Relaxed structures from a DFT study of interstitial H in amorphous In-Sn-Zn oxide (In:Sn:Zn = 3:1:2)

They can include metastable forms and reference structures, such as a clean host or a free molecule. Learned potentials proposed many of the starting structures, and made any amorphous part.

A periodic cell (HIn30O85Sn10Zn20, charge -1), relaxed in r2SCAN:
146
Lattice="12.2777 0 0 0 12.2777 0 0 0 12.2777" pbc="T T T"
In 11.876 10.239 0.069
O 4.153 12.18 0.114
Zn 2.468 6.035 0.246
O 4.413 6.415 0.214
Zn 5.73 7.92 0.175
O 10.654 2.628 0.264
O 8.863 4.585 0.412
O 7.884 1.549 0.538
Zn 5.412 4.815 0.463
O 2.278 4.201 0.599
O 4.439 9.428 0.561
O 1.727 10.597 0.786
O 11.189 12.15 0.805
O 4.736 3.095 1.016
O 1.653 7.504 1.216
O 9.713 7.047 1.299
Zn 7.548 12.052 1.299
O 11.884 5.019 1.478
Sn 11.842 7.11 1.451
O 6.931 8.534 1.531
In 8.989 8.973 1.583
O 2.481 1.167 1.684
In 9.139 2.599 1.823
O 11.611 9.116 1.892
In 0.269 1.528 2.114
O 6.391 5.05 2.132
In 8.426 5.742 2.223
O 8.806 10.933 2.303
Zn 4.192 0.496 2.44
In 2.929 3.442 2.423
Zn 5.943 3.05 2.549
O 6.029 11.985 2.493
In 5.47 9.811 2.595
Zn 10.582 11.727 2.682
Zn 2.765 7.401 2.874
In 1.825 10.528 2.929
O 10.508 1.472 3.101
O 0.416 12.005 3.119
O 9.608 4.208 3.19
O 3.354 5.458 3.18
O 7.513 2.345 3.295
O 0.979 3.082 3.373
Zn 5.454 6.198 3.412
O 4.575 8.005 3.365
O 3.744 11.101 3.428
O 4.336 2.318 3.524
O 11.843 6.757 3.458
In 11.645 4.653 3.587
O 9.386 8.445 3.715
O 1.59 8.686 3.894
In 11.502 8.742 4.119
Zn 6.76 0.612 4.158
O 7.687 5.938 4.214
O 6.592 9.704 4.428
O 10.8 10.756 4.478
Zn 7.854 3.917 4.582
In 8.627 10.298 4.58
O 8.338 12.26 5.037
Zn 3.16 5.779 5.082
Zn 0.057 11.839 5.07
In 9.842 1.362 5.195
In 8.759 7.244 5.392
O 1.625 10.868 5.423
O 6.022 3.912 5.498
O 12.248 4.529 5.547
O 5.083 6.423 5.479
In 3.583 11.718 5.528
O 5.44 0.598 5.619
In 4.465 2.547 5.648
In 5.435 8.464 5.551
In 1.15 2.828 5.678
O 11.884 1.267 5.885
O 2.66 1.36 5.914
O 8.572 2.786 5.947
O 2.97 4.103 6.023
Sn 1.854 8.907 6.03
O 3.808 9.61 6.054
O 2.032 6.872 6.179
O 12.126 8.633 6.164
O 8.866 9.139 6.332
Zn 0.056 6.308 6.472
O 10.405 6.678 6.51
Sn 6.119 5.342 6.872
O 7.665 6.543 7.134
O 9.717 0.896 7.483
In 10.499 9.068 7.614
Zn 5.739 0.47 7.653
O 5.524 8.469 7.693
O 4.028 11.782 7.694
O 10.028 4.023 7.814
O 4.572 2.237 7.871
In 11.703 0.542 7.978
Sn 8.559 2.618 7.956
O 1.315 2.988 7.966
In 2.48 4.868 7.954
O 2.204 9.165 8.061
In 2.751 1.305 8.243
O 7.015 4.014 8.225
O 4.595 5.43 8.242
In 9.542 6.066 8.306
Zn 8.741 11.698 8.275
O 1.34 12.193 8.268
O 0.613 5.722 8.405
Sn 4.134 9.86 8.356
O 11.416 10.753 8.358
O 7.382 0.855 8.555
In 11.787 3.871 8.899
O 8.718 9.942 8.926
O 10.894 7.645 9.114
In 7.03 8.608 9.221
In 1.022 10.424 9.325
O 5.808 10.545 9.316
In 5.294 3.426 9.399
O 11.55 1.86 9.614
O 8.317 6.856 9.935
O 8.517 2.784 10.043
O 3.24 4.206 10.003
Zn 0.438 7.083 10.006
O 10.162 4.937 10.221
In 4.362 6.281 10.266
O 3.189 10.292 10.282
O 5.418 8.019 10.49
O 9.49 0.083 10.612
O 2.831 1.51 10.624
O 5.829 1.796 10.577
In 8.081 4.797 10.707
O 2.391 6.983 10.717
Sn 7.702 1.122 10.822
O 0.32 4.23 10.829
O 6.002 4.824 10.852
Zn 9.97 7.714 10.872
O 0.609 9.032 10.881
Zn 8.656 10.452 10.893
O 0.475 11.798 10.98
H 7.551 9.11 11.122
Sn 1.928 3.204 11.227
In 5.169 10.706 11.278
Sn 11.197 1.008 11.382
O 11.562 6.697 11.73
O 7.093 11.578 11.653
In 2.558 8.869 11.84
O 9.954 9.407 11.919
Sn 10.941 4.628 12.035
Sn 2.147 0.143 12.131
Zn 4.755 1.677 12.086
O 0.755 1.763 12.252

A periodic cell (HIn30O85Sn10Zn20, charge -1), relaxed in HSE06:
146
Lattice="12.2777 0 0 0 12.2777 0 0 0 12.2777" pbc="T T T"
O 0.743 1.765 0.004
In 11.867 10.236 0.065
O 4.131 12.179 0.095
O 10.637 2.633 0.25
O 4.432 6.395 0.207
Zn 5.716 7.933 0.159
Zn 2.486 6.044 0.255
O 8.868 4.607 0.393
Zn 5.435 4.794 0.456
O 4.422 9.431 0.536
O 7.906 1.54 0.553
O 2.293 4.202 0.607
O 1.722 10.602 0.783
O 11.187 12.139 0.797
O 4.743 3.083 1.021
O 1.641 7.503 1.208
O 9.704 7.043 1.328
Zn 7.538 12.036 1.294
Sn 11.831 7.112 1.437
O 11.89 5.03 1.457
O 6.915 8.588 1.51
In 8.977 8.961 1.584
O 2.483 1.161 1.683
In 9.16 2.568 1.837
O 11.602 9.104 1.868
In 0.283 1.519 2.135
O 6.396 5.07 2.143
In 8.451 5.703 2.236
O 8.8 10.914 2.294
In 2.933 3.455 2.427
Zn 4.195 0.505 2.451
O 6.025 11.977 2.5
Zn 5.944 3.066 2.561
In 5.475 9.811 2.603
Zn 10.57 11.719 2.67
Zn 2.72 7.421 2.89
In 1.84 10.55 2.91
O 10.519 1.453 3.112
O 9.66 4.177 3.144
O 0.432 12.004 3.116
O 3.338 5.469 3.203
O 7.518 2.353 3.297
O 0.991 3.08 3.362
Zn 5.379 6.205 3.366
O 11.856 6.76 3.435
O 4.549 8.024 3.356
O 3.741 11.112 3.437
O 4.327 2.341 3.532
In 11.669 4.659 3.56
O 9.391 8.442 3.72
O 1.564 8.738 3.881
In 11.503 8.743 4.098
Zn 6.769 0.611 4.166
O 7.779 5.89 4.229
O 6.597 9.678 4.431
O 10.798 10.75 4.449
Zn 7.855 3.901 4.606
In 8.632 10.278 4.581
O 8.353 12.241 5.025
Zn 3.174 5.783 5.126
Zn 0.052 11.823 5.059
In 9.847 1.343 5.208
In 8.796 7.227 5.396
O 6.008 3.911 5.516
O 12.256 4.51 5.514
O 5.105 6.432 5.473
O 1.634 10.893 5.452
In 3.583 11.72 5.533
O 5.426 0.613 5.616
In 5.42 8.47 5.554
In 4.454 2.555 5.653
In 1.139 2.82 5.686
O 11.879 1.25 5.897
O 2.659 1.371 5.918
O 8.591 2.767 5.957
Sn 1.835 8.938 6.022
O 3.798 9.611 6.043
O 2.958 4.104 6.053
O 1.999 6.92 6.121
O 12.111 8.683 6.14
O 8.9 9.121 6.325
Zn 0.08 6.279 6.466
O 10.43 6.662 6.516
Sn 6.121 5.343 6.872
O 7.677 6.518 7.114
O 9.723 0.902 7.501
Zn 5.731 0.488 7.648
In 10.517 9.077 7.609
O 5.527 8.503 7.686
O 4.028 11.778 7.687
O 10.027 4.018 7.836
O 4.549 2.243 7.887
In 11.701 0.54 7.996
Sn 8.562 2.617 7.961
O 1.299 2.962 7.969
In 2.491 4.795 8.002
O 2.202 9.191 8.046
In 2.745 1.298 8.225
O 7.011 4 8.203
O 4.599 5.417 8.243
In 9.552 6.067 8.296
Zn 8.726 11.714 8.291
O 1.333 12.211 8.311
O 0.643 5.686 8.405
Sn 4.126 9.864 8.353
O 11.431 10.754 8.361
O 7.377 0.875 8.548
In 11.78 3.86 8.918
O 8.707 9.951 8.921
O 10.905 7.647 9.096
In 7.018 8.629 9.232
In 1.03 10.431 9.333
O 5.781 10.541 9.329
In 5.321 3.423 9.394
O 11.546 1.853 9.629
O 8.328 6.847 9.909
O 8.495 2.795 10.037
O 3.243 4.192 10.019
Zn 0.442 7.074 10.009
O 10.174 4.933 10.222
In 4.365 6.266 10.271
O 3.185 10.272 10.265
O 5.421 7.986 10.468
O 9.485 0.11 10.63
O 5.846 1.816 10.588
O 2.819 1.526 10.668
In 8.094 4.81 10.7
O 2.402 6.986 10.722
Sn 7.708 1.141 10.844
O 0.316 4.214 10.84
O 6.019 4.819 10.841
Zn 9.972 7.723 10.85
O 0.611 9.045 10.882
Zn 8.651 10.463 10.892
O 0.479 11.806 10.997
H 7.527 9.099 11.116
Sn 1.918 3.207 11.253
In 5.154 10.719 11.277
Sn 11.198 1.012 11.397
O 7.08 11.597 11.641
O 11.544 6.697 11.729
In 2.55 8.874 11.829
O 9.942 9.406 11.918
Sn 10.931 4.626 12.037
Sn 2.13 0.148 12.148
Zn 4.712 1.683 12.055

A periodic cell (HIn30O85Sn10Zn20, charge -1), relaxed in r2SCAN:
146
Lattice="12.2777 0 0 0 12.2777 0 0 0 12.2777" pbc="T T T"
H 6.987 3.761 0.004
O 4.197 12.148 0.011
In 11.859 10.221 0.062
Zn 2.603 6.025 0.225
O 4.54 6.317 0.183
O 10.712 2.589 0.295
Zn 5.647 4.733 0.33
Zn 5.696 7.864 0.316
O 7.959 1.426 0.506
O 2.241 4.209 0.575
O 9.081 4.59 0.591
O 4.401 9.4 0.571
O 1.719 10.606 0.782
O 11.127 12.089 0.756
O 4.699 3.143 1.038
O 1.682 7.474 1.189
Zn 7.562 11.976 1.28
O 9.729 7.057 1.38
O 11.958 5.015 1.526
Sn 11.877 7.091 1.478
O 6.942 8.712 1.469
O 2.52 1.151 1.66
In 9.013 8.968 1.659
In 9.125 2.608 1.803
O 11.599 9.104 1.876
In 0.262 1.566 2.091
O 6.422 5.155 2.195
O 8.81 10.92 2.347
In 2.921 3.468 2.399
In 8.498 5.728 2.364
Zn 4.205 0.557 2.49
O 6.026 12.017 2.468
Zn 5.912 3.188 2.603
In 5.455 9.871 2.593
Zn 10.573 11.746 2.665
Zn 2.72 7.432 2.882
In 1.829 10.581 2.922
O 10.499 1.465 3.075
O 0.397 12.037 3.086
O 3.314 5.491 3.178
O 7.489 2.381 3.258
O 9.645 4.153 3.286
O 4.54 8.056 3.338
O 0.988 3.082 3.387
Zn 5.332 6.212 3.356
O 3.747 11.138 3.433
O 4.322 2.355 3.539
O 11.855 6.772 3.488
In 11.661 4.658 3.617
O 9.371 8.446 3.81
O 1.559 8.728 3.866
Zn 6.744 0.665 4.139
In 11.495 8.766 4.111
O 7.795 5.908 4.366
O 6.58 9.696 4.44
O 10.792 10.774 4.477
Zn 7.871 3.899 4.619
In 8.612 10.315 4.619
O 8.311 0.003 5.008
Zn 0.046 11.876 5.046
Zn 3.129 5.781 5.097
In 9.836 1.356 5.167
O 5.988 3.935 5.435
O 5.077 6.426 5.419
O 1.606 10.889 5.38
In 8.738 7.289 5.522
In 5.368 8.463 5.512
In 3.562 11.752 5.527
O 5.43 0.608 5.62
O 12.232 4.551 5.585
In 4.449 2.558 5.671
In 1.133 2.838 5.69
O 11.856 1.281 5.888
O 2.637 1.371 5.909
O 8.575 2.751 5.956
O 2.945 4.109 6.028
Sn 1.824 8.932 6.005
O 3.78 9.643 6.044
O 1.993 6.908 6.14
O 12.101 8.647 6.156
O 8.824 9.212 6.441
Zn 0.034 6.318 6.513
O 10.367 6.75 6.678
Sn 6.092 5.345 6.843
O 7.572 6.635 7.285
O 9.668 0.831 7.472
In 10.529 8.985 7.646
Zn 5.701 0.457 7.68
O 5.375 8.38 7.691
O 3.971 11.799 7.69
O 4.534 2.221 7.88
O 9.993 4.03 7.852
In 11.646 0.508 7.975
Sn 8.535 2.591 7.956
O 1.281 2.982 7.953
In 2.476 4.849 7.983
O 2.15 9.18 8.033
O 6.958 3.932 8.094
O 4.535 5.493 8.167
O 1.286 12.157 8.206
In 2.696 1.295 8.259
Sn 4.084 9.875 8.319
Zn 8.698 11.615 8.274
O 0.614 5.725 8.429
O 11.331 10.719 8.424
In 9.497 6.036 8.458
O 7.358 0.795 8.578
In 11.772 3.856 8.892
In 7.029 8.49 9.017
O 8.634 9.872 9.068
O 10.91 7.625 9.198
O 5.805 10.528 9.209
In 0.988 10.418 9.323
In 5.281 3.429 9.383
O 11.546 1.846 9.6
O 8.468 2.768 10.021
O 3.223 4.173 9.966
Zn 0.458 7.071 10.026
O 8.304 6.91 10.053
In 4.476 6.447 10.183
O 10.093 4.916 10.315
O 3.188 10.244 10.253
O 5.971 5.021 10.532
O 9.511 0.117 10.554
O 2.766 1.471 10.553
O 5.807 1.792 10.604
O 5.63 8.174 10.598
O 2.495 7.021 10.702
Sn 7.677 1.087 10.791
O 0.318 4.2 10.812
In 8.044 4.7 10.948
Zn 9.971 7.657 10.943
O 0.598 9.015 10.893
Zn 8.818 10.556 10.893
O 0.483 11.78 10.972
Sn 1.95 3.191 11.205
In 5.191 10.593 11.212
Sn 11.217 0.997 11.374
O 7.148 11.43 11.602
O 11.59 6.676 11.766
In 2.536 8.884 11.865
O 9.867 9.37 11.939
Sn 2.188 0.133 12.107
Sn 11.015 4.604 12.079
Zn 4.851 1.655 12.203
O 0.78 1.734 12.253

A periodic cell (HIn30O85Sn10Zn20, charge -1), relaxed in HSE06:
146
Lattice="12.2777 0 0 0 12.2777 0 0 0 12.2777" pbc="T T T"
O 0.764 1.735 0.008
H 7.002 3.761 0.007
In 11.855 10.213 0.059
Zn 2.612 6.032 0.223
O 4.551 6.318 0.178
O 10.687 2.593 0.264
Zn 5.645 4.729 0.343
Zn 5.688 7.89 0.296
O 7.973 1.424 0.517
O 4.394 9.415 0.547
O 2.254 4.209 0.576
O 9.08 4.593 0.591
O 11.121 12.07 0.741
O 1.718 10.607 0.781
O 4.697 3.132 1.047
O 1.675 7.472 1.18
Zn 7.552 11.969 1.28
O 9.721 7.052 1.403
O 11.953 5.019 1.506
Sn 11.869 7.088 1.462
O 6.933 8.735 1.461
O 2.521 1.141 1.66
In 9.003 8.955 1.659
In 9.142 2.6 1.805
O 11.595 9.086 1.853
In 0.288 1.558 2.119
O 6.428 5.161 2.214
O 8.804 10.901 2.338
In 2.93 3.489 2.403
In 8.512 5.702 2.371
Zn 4.201 0.569 2.52
O 6.02 12.008 2.476
Zn 5.921 3.189 2.601
In 5.467 9.87 2.606
Zn 10.563 11.743 2.65
Zn 2.696 7.443 2.888
In 1.846 10.594 2.909
O 10.514 1.458 3.074
O 0.413 12.031 3.08
O 3.304 5.501 3.198
O 7.499 2.385 3.261
O 9.679 4.136 3.26
Zn 5.305 6.22 3.345
O 4.531 8.07 3.334
O 1.004 3.086 3.376
O 3.747 11.144 3.447
O 4.314 2.376 3.545
O 11.869 6.771 3.464
In 11.676 4.662 3.594
O 9.379 8.44 3.815
O 1.548 8.765 3.853
Zn 6.756 0.659 4.149
In 11.499 8.762 4.087
O 7.857 5.882 4.371
O 6.59 9.679 4.444
O 10.794 10.763 4.443
Zn 7.869 3.888 4.636
In 8.625 10.296 4.62
Zn 0.041 11.857 5.033
O 8.335 12.264 4.995
Zn 3.146 5.784 5.135
In 9.842 1.348 5.171
O 5.094 6.438 5.427
O 1.615 10.903 5.397
O 5.976 3.938 5.455
In 8.769 7.271 5.525
In 5.362 8.472 5.513
In 3.558 11.754 5.538
O 5.417 0.623 5.617
O 12.238 4.531 5.555
In 4.439 2.565 5.675
In 1.126 2.83 5.7
O 11.85 1.261 5.893
O 2.637 1.38 5.912
O 8.603 2.746 5.966
Sn 1.814 8.953 5.997
O 3.775 9.642 6.038
O 2.935 4.11 6.055
O 1.97 6.943 6.097
O 12.096 8.682 6.127
O 8.859 9.192 6.434
Zn 0.055 6.287 6.509
O 10.39 6.738 6.685
Sn 6.09 5.344 6.851
O 7.584 6.602 7.257
O 9.671 0.84 7.492
In 10.559 8.982 7.628
Zn 5.691 0.48 7.675
O 5.398 8.419 7.678
O 3.971 11.796 7.687
O 4.509 2.228 7.894
O 9.991 4.027 7.886
In 11.639 0.499 7.989
Sn 8.535 2.589 7.96
O 1.268 2.963 7.954
In 2.486 4.797 8.019
O 2.151 9.203 8.018
O 6.946 3.91 8.079
O 4.533 5.495 8.17
O 1.279 12.171 8.234
In 2.688 1.291 8.262
Sn 4.081 9.877 8.315
Zn 8.681 11.634 8.288
O 0.635 5.691 8.428
O 11.35 10.709 8.418
In 9.502 6.041 8.454
O 7.351 0.815 8.575
In 11.771 3.838 8.901
In 7.023 8.51 9.029
O 8.608 9.892 9.075
O 10.924 7.628 9.181
O 5.778 10.524 9.229
In 0.998 10.424 9.328
In 5.295 3.423 9.381
O 11.546 1.832 9.612
O 8.455 2.77 10.016
O 3.216 4.151 9.978
O 8.306 6.929 10.014
Zn 0.46 7.067 10.024
In 4.485 6.435 10.192
O 3.182 10.226 10.237
O 10.073 4.932 10.328
O 5.977 5.011 10.521
O 9.504 0.134 10.571
O 2.738 1.483 10.581
O 5.82 1.804 10.609
O 5.631 8.149 10.577
O 2.509 7.024 10.701
Sn 7.682 1.101 10.81
O 0.301 4.182 10.818
Zn 9.972 7.668 10.918
O 0.603 9.026 10.894
Zn 8.81 10.57 10.902
In 8.041 4.687 10.952
O 0.488 11.785 10.985
Sn 1.932 3.191 11.223
In 5.167 10.622 11.21
Sn 11.216 0.998 11.387
O 7.13 11.454 11.595
O 11.577 6.674 11.763
In 2.534 8.887 11.854
O 9.857 9.368 11.938
Sn 2.166 0.137 12.122
Sn 10.997 4.604 12.077
Zn 4.816 1.665 12.176
O 4.166 12.157 12.262

A periodic cell (HIn30O85Sn10Zn20, charge -1), relaxed in r2SCAN:
146
Lattice="12.2777 0 0 0 12.2777 0 0 0 12.2777" pbc="T T T"
In 11.791 10.261 0.127
O 4.266 12.11 0.128
O 10.739 2.603 0.3
Zn 5.435 4.833 0.341
O 4.262 9.249 0.25
O 7.931 1.489 0.494
O 8.947 4.5 0.47
O 2.329 4.209 0.579
O 1.674 10.586 0.791
O 11.069 12.133 0.8
Zn 5.408 7.8 0.903
O 4.786 3.14 0.994
O 1.651 7.41 1.133
O 9.687 7.063 1.316
Zn 7.59 12.027 1.322
Sn 11.863 7.079 1.443
O 6.862 8.992 1.38
O 11.908 4.998 1.498
O 2.565 1.134 1.602
In 8.949 8.979 1.654
In 9.169 2.58 1.802
O 11.611 9.08 1.885
In 0.389 1.518 2.079
O 6.387 5.178 2.051
In 8.467 5.689 2.218
In 2.981 3.515 2.426
O 8.832 10.944 2.371
Zn 4.219 0.537 2.459
O 6.073 12.056 2.545
Zn 5.948 3.177 2.556
Zn 10.592 11.785 2.711
Zn 2.792 7.344 2.78
O 4.688 7.932 2.834
In 5.556 9.93 2.842
In 1.877 10.532 2.929
O 10.559 1.514 3.092
O 0.444 12 3.082
O 9.624 4.201 3.235
O 7.517 2.415 3.253
O 3.409 5.482 3.258
O 1.039 3.095 3.356
O 4.367 2.359 3.528
O 11.848 6.757 3.45
O 3.802 11.106 3.457
In 11.666 4.64 3.581
Zn 5.583 6.263 3.569
O 9.378 8.459 3.763
O 1.705 8.656 3.85
In 11.512 8.749 4.075
Zn 6.789 0.722 4.192
O 7.677 5.975 4.199
O 10.838 10.762 4.478
Zn 7.866 3.956 4.573
O 6.645 9.608 4.561
In 8.664 10.342 4.63
O 8.384 0.04 4.989
Zn 0.098 11.858 5.044
In 9.865 1.443 5.165
Zn 3.233 5.85 5.156
O 1.68 10.862 5.331
O 5.952 4.038 5.375
In 8.743 7.263 5.426
O 12.249 4.543 5.537
O 5.139 6.655 5.556
In 3.616 11.729 5.567
O 5.468 0.616 5.66
In 4.481 2.569 5.675
In 1.202 2.88 5.659
O 11.916 1.31 5.8
O 2.676 1.384 5.886
O 8.514 2.795 5.922
Sn 1.89 8.911 6.007
O 3.01 4.159 6.094
O 12.151 8.655 6.084
O 2.027 6.899 6.208
In 5.709 8.632 6.155
O 3.849 9.609 6.214
O 8.87 9.172 6.392
Zn 0.07 6.299 6.466
O 10.409 6.752 6.568
Sn 6.104 5.34 6.867
O 7.682 6.506 7.174
O 9.746 1.002 7.444
In 10.579 8.999 7.533
Zn 5.729 0.491 7.742
O 3.946 11.869 7.717
O 10.009 4.053 7.795
In 11.743 0.726 7.891
O 4.583 2.247 7.887
Sn 8.543 2.633 7.938
O 1.259 2.968 7.913
O 1.862 9.35 8.032
O 6.965 3.942 8.144
In 2.508 4.882 8.052
O 1.278 12.208 8.242
In 2.72 1.344 8.259
O 4.645 5.426 8.292
O 11.141 10.896 8.251
O 0.607 5.716 8.397
In 9.535 6.068 8.368
Zn 9.057 11.721 8.408
O 7.429 0.786 8.593
O 4.445 8.211 8.643
In 6.799 9.039 8.621
Sn 3.715 10.048 8.562
In 11.787 3.884 8.914
O 10.897 7.675 9.126
O 8.605 9.976 9.081
In 0.684 10.5 9.328
In 5.265 3.487 9.433
O 5.548 10.642 9.362
O 11.565 1.888 9.629
Zn 0.44 7.083 9.946
O 8.522 2.76 10.022
O 3.204 4.065 9.96
In 4.632 6.757 10.118
O 10.26 4.803 10.23
O 8.48 6.695 10.157
O 2.823 10.589 10.394
O 9.522 0.112 10.543
H 7.218 7.473 10.535
O 6.389 8.053 10.511
O 2.837 1.407 10.573
O 5.84 1.84 10.619
O 2.41 7.038 10.585
Sn 7.688 1.089 10.766
O 0.42 4.205 10.844
In 8.159 4.697 10.79
O 6.085 4.903 10.784
Zn 10.016 7.671 10.936
O 0.42 9.033 10.881
Zn 8.774 10.519 10.917
O 0.335 11.776 10.989
Sn 1.979 3.107 11.258
Sn 11.209 1.008 11.384
In 5.31 10.581 11.405
O 7.195 11.475 11.644
O 11.581 6.65 11.735
In 2.365 8.869 11.771
Sn 11.046 4.573 12.032
O 9.84 9.363 11.963
Sn 2.247 12.259 11.98
Zn 4.839 1.622 12.18
O 0.809 1.663 12.228
O 4.444 6.434 12.249
Zn 2.482 6.003 12.269

A periodic cell (HIn30O85Sn10Zn20, charge -1), relaxed in HSE06:
146
Lattice="12.2777 0 0 0 12.2777 0 0 0 12.2777" pbc="T T T"
O 4.275 9.213 0.112
In 11.781 10.247 0.124
O 4.25 12.107 0.118
O 10.715 2.6 0.284
Zn 5.453 4.821 0.336
O 7.946 1.486 0.498
O 8.961 4.506 0.474
O 2.34 4.209 0.601
O 1.684 10.562 0.79
O 11.041 12.099 0.777
Zn 5.384 7.824 0.899
O 4.776 3.129 0.999
O 1.643 7.405 1.129
O 9.68 7.06 1.345
Zn 7.575 12.021 1.315
Sn 11.858 7.076 1.435
O 6.855 8.995 1.406
O 11.91 4.999 1.496
O 2.549 1.055 1.606
In 8.94 8.97 1.654
In 9.176 2.578 1.805
O 11.598 9.062 1.864
In 0.422 1.525 2.113
O 6.389 5.185 2.059
In 8.472 5.675 2.224
O 8.815 10.927 2.364
Zn 4.219 0.551 2.486
In 2.993 3.586 2.461
Zn 5.944 3.178 2.554
O 6.072 12.059 2.559
Zn 10.571 11.793 2.691
Zn 2.768 7.376 2.791
O 4.676 7.962 2.822
In 5.584 9.938 2.876
In 1.896 10.569 2.921
O 10.566 1.517 3.091
O 0.441 11.999 3.068
O 9.642 4.197 3.22
O 7.518 2.429 3.253
O 3.409 5.521 3.295
O 1.064 3.105 3.353
O 11.857 6.76 3.434
O 4.344 2.388 3.534
O 3.815 11.108 3.472
In 11.669 4.65 3.571
Zn 5.574 6.283 3.568
O 9.378 8.46 3.767
O 1.685 8.708 3.831
In 11.507 8.754 4.048
Zn 6.801 0.725 4.205
O 7.7 5.974 4.2
O 10.828 10.765 4.44
Zn 7.861 3.956 4.586
O 6.65 9.605 4.589
In 8.675 10.332 4.637
O 8.403 0.033 4.978
Zn 0.082 11.846 5.027
In 9.87 1.439 5.167
Zn 3.245 5.869 5.214
O 1.691 10.896 5.326
O 5.94 4.041 5.403
In 8.766 7.258 5.428
O 12.25 4.515 5.513
O 5.152 6.659 5.575
In 3.616 11.74 5.578
O 5.456 0.639 5.663
In 4.47 2.581 5.69
In 1.196 2.87 5.678
O 11.909 1.298 5.809
O 2.681 1.401 5.892
O 8.546 2.801 5.926
O 12.131 8.735 6.048
Sn 1.864 8.951 5.989
O 2.998 4.17 6.13
O 1.978 6.954 6.147
In 5.69 8.638 6.173
O 3.835 9.613 6.203
O 8.908 9.16 6.389
Zn 0.092 6.259 6.463
O 10.438 6.742 6.553
Sn 6.109 5.339 6.884
O 7.714 6.458 7.146
O 9.749 1.012 7.454
In 10.612 9.008 7.521
O 3.934 11.867 7.716
Zn 5.72 0.505 7.75
O 10.017 4.045 7.826
In 11.733 0.725 7.903
O 4.559 2.253 7.91
Sn 8.546 2.633 7.938
O 1.254 2.945 7.927
O 1.835 9.396 8.002
O 6.955 3.916 8.124
In 2.52 4.806 8.107
In 2.718 1.335 8.277
O 4.654 5.418 8.314
In 9.557 6.062 8.344
O 11.149 10.897 8.269
O 1.265 12.233 8.264
O 0.636 5.673 8.396
Zn 9.054 11.737 8.427
Sn 3.691 10.043 8.548
O 7.43 0.804 8.593
O 4.365 8.21 8.648
In 6.804 9.069 8.589
In 11.788 3.865 8.944
O 10.913 7.669 9.099
O 8.584 9.999 9.088
In 0.693 10.525 9.342
O 5.526 10.631 9.337
In 5.29 3.483 9.444
O 11.565 1.872 9.647
Zn 0.444 7.067 9.938
O 8.512 2.761 10.011
O 3.214 4.025 9.99
O 8.517 6.656 10.123
In 4.625 6.789 10.109
O 10.286 4.782 10.248
H 7.246 7.406 10.416
O 6.423 7.986 10.401
O 2.805 10.587 10.366
O 9.518 0.125 10.557
O 2.819 1.405 10.626
O 5.847 1.822 10.614
O 2.393 7.032 10.592
Sn 7.697 1.1 10.775
In 8.192 4.687 10.796
O 6.131 4.858 10.797
O 0.43 4.187 10.865
Zn 10.027 7.669 10.913
O 0.409 9.051 10.875
Zn 8.764 10.527 10.926
O 0.353 11.789 11.018
Sn 1.977 3.099 11.299
Sn 11.211 1.004 11.403
In 5.279 10.631 11.362
O 7.174 11.49 11.631
O 11.571 6.642 11.742
In 2.349 8.87 11.743
Sn 11.051 4.562 12.044
O 9.826 9.351 11.958
Sn 2.229 12.256 12.02
Zn 4.807 1.627 12.151
O 4.466 6.422 12.219
O 0.792 1.676 12.273
Zn 2.501 6.01 12.276
